Relaxed structures: P63/mmc Mg(10-10) on R-3c GaF3(01-12)

3 cells of Mg(10-10) on 2 of GaF3(01-12), with [0001] along [01-1-1]; the film is strained by +2.5% and −0.6% in the plane and −0.7% along its normal. The learned potential PET-MAD placed the film on the substrate, for up to three pairs of terminations. DFT then relaxed up to 6 Å on each side of the interface, with the rest of the substrate held and the rest of the film rigid, and the same atoms of each slab alone.

The strained slab of P63/mmc Mg(10-10) alone (Mg30), relaxed in r2SCAN+rVV10:
30
Lattice="0 5.2051 0 -9.6583 0 0 0 0 25.6" pbc="T T F"
Mg -7.301 2.241 6.997
Mg -4.081 2.241 6.997
Mg -0.862 2.241 6.997
Mg -8.91 4.844 7.672
Mg -5.691 4.844 7.672
Mg -2.471 4.844 7.672
Mg -8.91 2.241 9.666
Mg -5.691 2.241 9.666
Mg -2.471 2.241 9.666
Mg -7.3 4.844 10.449
Mg -4.081 4.844 10.449
Mg -0.861 4.844 10.449
Mg -7.3 2.241 12.363
Mg -4.081 2.241 12.363
Mg -0.861 2.241 12.363
Mg -8.91 4.844 13.235
Mg -5.69 4.844 13.235
Mg -2.471 4.844 13.235
Mg -8.911 2.242 15.109
Mg -5.692 2.242 15.109
Mg -2.472 2.242 15.109
Mg -7.303 4.843 15.907
Mg -4.084 4.843 15.907
Mg -0.864 4.843 15.907
Mg -7.303 2.239 17.858
Mg -4.083 2.239 17.858
Mg -0.864 2.239 17.858
Mg -8.913 4.841 18.567
Mg -5.693 4.841 18.567
Mg -2.474 4.841 18.567
